Relaxed structures from a DFT study of a free-standing (100) film of 6 cation layers cut from rutile (P42/mnm) TiO2; 2×2 cell, with 3 × (O replaced by NH) on each face per 54 Å² cell

They can include metastable forms, forms that only their symmetry keeps from distorting, and reference structures, such as a clean host or a free molecule. Many lattices were held, and may come from another functional. Learned potentials proposed many of the starting structures, and made any amorphous part.

A film (6 H, 6 N, 42 O and 24 Ti atoms), relaxed in r2SCAN+rVV10:
78
Lattice="5.9013 0 0 0 9.1678 0 0 0 29.6" pbc="T T F"
H 1.486 9.076 6.979
H 1.483 3.614 7.089
H 1.505 7.581 7.615
N 1.482 4.164 7.944
N 1.487 8.569 7.862
O 4.438 3.9 8.141
O 4.408 8.603 8.117
Ti 2.987 4.506 9.115
Ti 5.878 4.505 9.103
Ti 3.037 9.127 9.182
Ti 5.855 9.139 9.195
O 1.498 1.122 9.759
O 4.423 5.703 9.814
O 4.413 1.115 9.888
O 1.503 5.613 9.919
O 0.001 3.273 10.48
O 2.967 3.277 10.49
N 0.036 7.873 10.466
O 2.951 7.878 10.462
Ti 1.483 2.27 11.294
Ti 1.441 6.857 11.322
Ti 4.49 6.876 11.313
Ti 4.432 2.271 11.446
O 0.03 1.39 12.186
O 2.937 1.4 12.197
O 2.985 5.972 12.241
O 5.894 5.972 12.224
O 1.478 3.703 12.763
O 4.445 3.684 12.786
O 1.498 8.274 12.806
O 4.426 8.294 12.775
Ti 2.958 4.639 13.597
Ti 0.032 4.559 13.664
Ti 2.946 9.1 13.678
Ti 5.877 9.15 13.72
O 1.478 0.954 14.533
O 4.45 0.952 14.528
O 1.487 5.524 14.535
O 4.438 5.52 14.538
O 0.018 3.248 15.076
O 2.956 3.234 15.071
O 0.013 7.812 15.082
O 2.959 7.821 15.097
Ti 1.499 2.281 15.9
Ti 4.435 2.359 15.986
Ti 1.48 6.837 15.962
Ti 4.441 6.803 15.955
O 0.015 1.41 16.845
O 2.961 1.393 16.817
O 0.007 5.978 16.818
O 2.965 5.998 16.847
O 1.505 3.668 17.41
O 4.419 3.68 17.383
O 1.469 8.267 17.406
O 4.461 8.273 17.402
Ti 2.969 9.156 18.156
Ti 0.011 0.019 18.275
Ti 0.055 4.521 18.321
Ti 2.907 4.562 18.327
O 1.5 0.983 19.123
O 4.428 0.986 19.116
N 1.462 5.567 19.159
O 4.45 5.574 19.159
O 5.896 3.304 19.729
O 2.984 7.994 19.693
O 2.976 3.393 19.831
O 0.001 8.003 19.825
Ti 1.54 6.862 20.405
Ti 4.368 6.852 20.413
Ti 1.521 2.183 20.525
Ti 4.409 2.184 20.518
O 2.96 1.562 21.48
O 2.993 6.352 21.491
N 0.015 1.821 21.677
N 0.01 6.304 21.746
H 5.892 5.32 22.006
H 0.015 1.258 22.524
H 0.008 6.824 22.621

A film (6 H, 6 N, 42 O and 24 Ti atoms), relaxed in r2SCAN+rVV10:
78
Lattice="5.9013 0 0 0 9.1678 0 0 0 29.6" pbc="T T F"
H 4.448 0.196 7.005
H 1.49 3.554 7.08
H 4.419 7.785 7.393
N 4.44 8.72 7.793
N 1.488 4.102 7.936
O 4.444 3.896 8.114
O 1.522 8.612 8.093
Ti 2.987 4.502 9.088
Ti 5.892 4.5 9.076
Ti 2.89 9.15 9.157
Ti 0.082 9.164 9.17
O 1.519 1.142 9.847
O 4.433 1.119 9.781
O 4.426 5.721 9.757
O 1.506 5.613 9.887
N 0.019 7.885 10.431
O 2.965 7.888 10.428
O 0.02 3.283 10.464
O 2.97 3.289 10.475
Ti 4.444 2.256 11.304
Ti 1.454 6.842 11.299
Ti 4.502 6.903 11.258
Ti 1.496 2.314 11.413
O 0.015 1.401 12.17
O 2.976 1.411 12.181
O 0.002 5.98 12.187
O 2.979 5.979 12.206
O 1.486 3.708 12.756
O 4.453 3.705 12.756
O 1.505 8.29 12.763
O 4.432 8.29 12.759
Ti 5.896 4.579 13.646
Ti 2.983 4.654 13.571
Ti 2.951 9.104 13.649
Ti 5.874 9.157 13.693
O 1.485 0.966 14.502
O 4.458 0.955 14.509
O 1.494 5.54 14.51
O 4.445 5.536 14.51
O 2.963 3.246 15.046
O 0.024 3.261 15.052
O 0.023 7.822 15.059
O 2.964 7.831 15.073
Ti 1.511 2.297 15.861
Ti 1.489 6.835 15.91
Ti 4.447 2.361 15.968
Ti 4.45 6.834 15.966
O 0.022 1.422 16.819
O 2.967 1.403 16.79
O 0.011 5.987 16.793
O 2.976 6.008 16.823
O 1.513 3.678 17.386
O 4.427 3.689 17.36
O 1.475 8.28 17.384
O 4.467 8.284 17.374
Ti 2.965 0.002 18.132
Ti 0.022 0.034 18.25
Ti 0.064 4.53 18.295
Ti 2.915 4.571 18.303
O 1.508 0.996 19.097
O 4.435 0.999 19.09
N 1.471 5.578 19.133
O 4.459 5.585 19.135
O 0.004 3.315 19.706
O 2.994 8.005 19.666
O 2.985 3.405 19.81
O 0.008 8.015 19.8
Ti 1.549 6.874 20.379
Ti 4.377 6.863 20.389
Ti 1.53 2.195 20.505
Ti 4.418 2.196 20.49
O 2.968 1.57 21.454
O 3.001 6.368 21.467
N 0.023 1.833 21.653
N 0.02 6.312 21.718
H 0.002 5.326 21.973
H 0.022 1.268 22.499
H 0.019 6.827 22.595

A film (6 H, 6 N, 42 O and 24 Ti atoms), relaxed in r2SCAN+rVV10:
78
Lattice="5.9013 0 0 0 9.1678 0 0 0 29.6" pbc="T T F"
H 1.478 4.551 6.998
H 1.47 8.159 7.092
H 1.494 3.047 7.614
N 1.475 4.032 7.873
N 1.47 8.72 7.94
O 4.394 4.079 8.128
O 4.426 8.458 8.138
Ti 2.977 9.082 9.1
Ti 5.865 9.08 9.092
Ti 3.018 4.58 9.205
Ti 5.846 4.591 9.213
O 4.411 1.122 9.785
O 1.485 5.732 9.793
O 1.49 1.032 9.889
O 4.403 5.723 9.924
N 0.024 3.297 10.46
O 2.937 3.302 10.459
O 2.959 7.884 10.503
O 5.887 7.88 10.495
Ti 1.43 2.248 11.298
Ti 4.483 2.29 11.29
Ti 1.473 6.917 11.341
Ti 4.416 6.887 11.462
O 2.968 1.406 12.234
O 5.882 1.397 12.208
O 0.016 5.994 12.209
O 2.926 6.003 12.217
O 1.482 3.705 12.801
O 4.418 3.726 12.771
O 1.468 8.305 12.774
O 4.427 8.288 12.802
Ti 2.957 0.096 13.632
Ti 2.945 4.531 13.659
Ti 0.005 4.571 13.653
Ti 5.894 9.164 13.725
O 1.472 0.976 14.542
O 4.428 0.963 14.547
O 1.465 5.541 14.535
O 4.435 5.548 14.521
O 5.901 3.25 15.077
O 2.949 3.258 15.088
O 0.008 7.847 15.088
O 2.94 7.841 15.09
Ti 4.423 6.83 15.938
Ti 1.513 6.868 15.908
Ti 1.45 2.291 15.952
Ti 4.434 2.372 16.018
O 0.007 1.422 16.841
O 2.943 1.422 16.836
O 2.961 6.004 16.826
O 5.889 6.012 16.838
O 1.459 3.696 17.404
O 4.434 3.696 17.385
O 1.471 8.286 17.425
O 4.433 8.295 17.414
Ti 2.953 0.033 18.189
Ti 2.914 4.54 18.309
Ti 0.06 4.64 18.313
Ti 0 9.137 18.287
O 1.478 0.999 19.132
O 4.426 1.005 19.121
N 1.479 5.599 19.162
O 4.418 5.602 19.165
O 2.961 3.324 19.703
O 2.976 8.025 19.745
O 5.882 3.437 19.837
O 5.89 8.002 19.818
Ti 1.538 6.877 20.424
Ti 4.348 6.863 20.437
Ti 1.441 2.219 20.519
Ti 4.452 2.219 20.508
O 0 1.603 21.481
O 2.979 6.333 21.504
N 2.945 1.841 21.662
N 5.898 6.405 21.79
H 5.877 5.456 22.156
H 2.945 1.299 22.522
H 0.003 7.02 22.602
